Relaxed structures from a DFT study of an adlayer of Al(CH3) on Al-terminated θ-CuAl2(001)

They can include metastable forms and reference structures, such as a clean host or a free molecule. Learned potentials proposed many of the starting structures, and made any amorphous part.

A slab (Al80C16Cu24H48), relaxed in rev-vdW-DF2 with the first 48 atoms held:
168
Lattice="12.0884 0 0 0 12.0884 0 0 0 27.5" pbc="T T F"
Al 3.979 0.957 6
Al 10.023 0.957 6
Al 0.957 2.065 6
Al 7.001 2.065 6
Al 5.088 3.979 6
Al 11.132 3.979 6
Al 2.065 5.088 6
Al 8.11 5.088 6
Al 3.979 7.001 6
Al 10.023 7.001 6
Al 0.957 8.11 6
Al 7.001 8.11 6
Al 5.088 10.023 6
Al 11.132 10.023 6
Al 2.065 11.132 6
Al 8.11 11.132 6
Cu 0 0 7.218
Cu 6.044 0 7.218
Cu 3.022 3.022 7.218
Cu 9.066 3.022 7.218
Cu 0 6.044 7.218
Cu 6.044 6.044 7.218
Cu 3.022 9.066 7.218
Cu 9.066 9.066 7.218
Al 2.065 0.957 8.435
Al 8.11 0.957 8.435
Al 5.088 2.065 8.435
Al 11.132 2.065 8.435
Al 0.957 3.979 8.435
Al 7.001 3.979 8.435
Al 3.979 5.088 8.435
Al 10.023 5.088 8.435
Al 2.065 7.001 8.435
Al 8.11 7.001 8.435
Al 5.088 8.11 8.435
Al 11.132 8.11 8.435
Al 0.957 10.023 8.435
Al 7.001 10.023 8.435
Al 3.979 11.132 8.435
Al 10.023 11.132 8.435
Cu 0 0 9.653
Cu 6.044 0 9.653
Cu 3.022 3.022 9.653
Cu 9.066 3.022 9.653
Cu 0 6.044 9.653
Cu 6.044 6.044 9.653
Cu 3.022 9.066 9.653
Cu 9.066 9.066 9.653
Al 0.949 8.133 10.727
Al 3.953 0.939 10.805
Al 10.018 0.953 10.79
Al 0.928 2.087 10.795
Al 5.101 3.971 10.81
Al 11.145 3.952 10.814
Al 2.035 5.081 10.848
Al 9.967 6.917 10.769
Al 3.974 7.013 10.8
Al 6.945 8.184 10.781
Al 11.126 10.06 10.781
Al 8.106 11.151 10.85
Al 6.989 2.078 10.871
Al 8.008 4.977 10.925
Al 5.046 10.104 10.919
Al 2.061 11.17 10.859
Cu 2.969 3.027 12.027
Cu 0.023 0.106 12.097
Cu 9.064 2.968 12.105
Cu 12.043 6.032 12.095
Cu 5.992 6.122 12.094
Cu 9.041 9.033 12.117
Cu 2.951 9.121 12.122
Cu 6.07 0.065 12.169
Al 11.393 8.319 12.896
Al 8.294 6.735 13.023
Al 2.181 6.868 13.027
Al 4.938 2.123 13.096
Al 4.007 4.94 13.13
Al 5.225 8.29 13.065
Al 10.075 11.258 13.067
Al 8.201 1 13.322
Al 2.009 1.161 13.296
Al 11.093 2.023 13.266
Al 0.974 3.854 13.323
Al 10.223 4.741 13.314
Al 3.901 11.271 13.314
Al 7.152 10.23 13.358
Al 0.988 10.367 13.353
Al 7.219 3.573 13.654
Al 6.113 5.816 14.489
Al 0.048 6.133 14.533
Al 9.432 9.097 14.502
Al 3.013 9.039 14.557
Al 6.04 0.276 14.738
Al 4.603 3.41 15.343
Al 2.448 5.117 15.328
Al 8.628 5.048 15.439
Al 5.405 9.842 15.376
Al 8.978 11.727 15.536
Al 1.827 11.808 15.504
Al 11.29 3.724 15.728
Al 11.487 10.611 15.655
Al 8.793 2.349 15.789
Al 1.745 2.451 15.786
H 4.516 7.18 15.928
H 8.127 7.4 15.864
H 11.707 8.191 15.9
C 5.526 6.784 16.091
C 11.542 7.132 16.11
C 8.506 8.401 16.072
H 1.813 7.509 16.177
Al 11.372 1.111 16.337
H 10.472 6.974 16.264
H 6.205 7.615 16.282
C 2.274 8.486 16.293
H 7.65 9.049 16.264
C 5.568 0.767 16.593
H 4.54 1.152 16.602
H 1.494 9.184 16.598
H 6.252 1.542 16.941
H 5.512 6.169 16.993
H 12.069 6.886 17.036
H 9.116 8.366 16.98
H 6.306 4.158 17.144
H 3.013 8.427 17.099
C 5.271 3.805 17.185
C 2.539 5.622 17.274
H 3.168 10.466 17.288
C 2.614 11.403 17.291
H 5.615 12.029 17.304
C 8.432 5.613 17.36
C 5.473 9.557 17.383
C 8.46 11.215 17.409
H 3.357 6.322 17.471
C 11.336 4.419 17.622
H 4.669 4.596 17.638
H 7.434 6.022 17.554
H 1.61 6.086 17.623
C 11.411 9.924 17.567
H 8.674 10.173 17.65
H 7.405 11.415 17.615
H 3.274 0.101 17.661
H 9.157 6.38 17.652
H 4.798 8.737 17.658
H 10.798 9.024 17.678
C 8.311 2.337 17.752
C 2.173 2.38 17.77
H 5.23 2.937 17.849
H 10.896 5.404 17.766
H 6.468 9.282 17.752
H 2.709 4.723 17.87
H 5.149 10.444 17.94
H 3.245 2.488 17.976
H 7.527 3.057 18.002
H 0.286 4.461 17.967
H 8.589 4.749 18.011
H 0.314 9.693 17.979
H 1.784 11.296 18.005
H 7.987 1.36 18.119
H 9.062 11.832 18.083
H 1.832 1.445 18.216
H 10.972 10.711 18.187
H 9.21 2.619 18.317
H 1.642 3.189 18.283
H 10.799 3.72 18.271
C 11.414 1.069 18.355
H 0.063 0.325 18.686
H 10.448 0.797 18.798
H 11.715 2.036 18.772

A slab (Al64Cu24), relaxed in rev-vdW-DF2 with the first 48 atoms held:
88
Lattice="12.0884 0 0 0 12.0884 0 0 0 27.5" pbc="T T F"
Al 3.979 0.957 6
Al 10.023 0.957 6
Al 0.957 2.065 6
Al 7.001 2.065 6
Al 5.088 3.979 6
Al 11.132 3.979 6
Al 2.065 5.088 6
Al 8.11 5.088 6
Al 3.979 7.001 6
Al 10.023 7.001 6
Al 0.957 8.11 6
Al 7.001 8.11 6
Al 5.088 10.023 6
Al 11.132 10.023 6
Al 2.065 11.132 6
Al 8.11 11.132 6
Cu 0 0 7.218
Cu 6.044 0 7.218
Cu 3.022 3.022 7.218
Cu 9.066 3.022 7.218
Cu 0 6.044 7.218
Cu 6.044 6.044 7.218
Cu 3.022 9.066 7.218
Cu 9.066 9.066 7.218
Al 2.065 0.957 8.435
Al 8.11 0.957 8.435
Al 5.088 2.065 8.435
Al 11.132 2.065 8.435
Al 0.957 3.979 8.435
Al 7.001 3.979 8.435
Al 3.979 5.088 8.435
Al 10.023 5.088 8.435
Al 2.065 7.001 8.435
Al 8.11 7.001 8.435
Al 5.088 8.11 8.435
Al 11.132 8.11 8.435
Al 0.957 10.023 8.435
Al 7.001 10.023 8.435
Al 3.979 11.132 8.435
Al 10.023 11.132 8.435
Cu 0 0 9.653
Cu 6.044 0 9.653
Cu 3.022 3.022 9.653
Cu 9.066 3.022 9.653
Cu 0 6.044 9.653
Cu 6.044 6.044 9.653
Cu 3.022 9.066 9.653
Cu 9.066 9.066 9.653
Al 3.967 0.945 10.816
Al 10.012 0.945 10.815
Al 0.945 2.077 10.815
Al 6.989 2.077 10.816
Al 5.099 3.967 10.815
Al 11.143 3.967 10.816
Al 2.077 5.099 10.816
Al 8.121 5.099 10.815
Al 3.967 6.989 10.815
Al 10.012 6.989 10.816
Al 0.945 8.121 10.816
Al 6.989 8.121 10.815
Al 5.099 10.012 10.816
Al 11.143 10.011 10.815
Al 2.077 11.143 10.815
Al 8.121 11.143 10.816
Cu 0 0 12.122
Cu 6.044 0 12.125
Cu 3.022 3.022 12.125
Cu 9.066 3.022 12.125
Cu 0 6.044 12.125
Cu 6.044 6.044 12.123
Cu 3.022 9.066 12.124
Cu 9.066 9.066 12.125
Al 2.094 0.927 13.101
Al 8.139 0.926 13.101
Al 5.117 2.095 13.101
Al 11.161 2.094 13.101
Al 0.926 3.949 13.101
Al 6.971 3.95 13.101
Al 3.95 5.116 13.101
Al 9.994 5.117 13.101
Al 2.095 6.971 13.101
Al 8.138 6.971 13.1
Al 5.116 8.138 13.101
Al 11.162 8.139 13.101
Al 0.927 9.995 13.101
Al 6.97 9.993 13.101
Al 3.949 11.162 13.101
Al 9.995 11.161 13.101
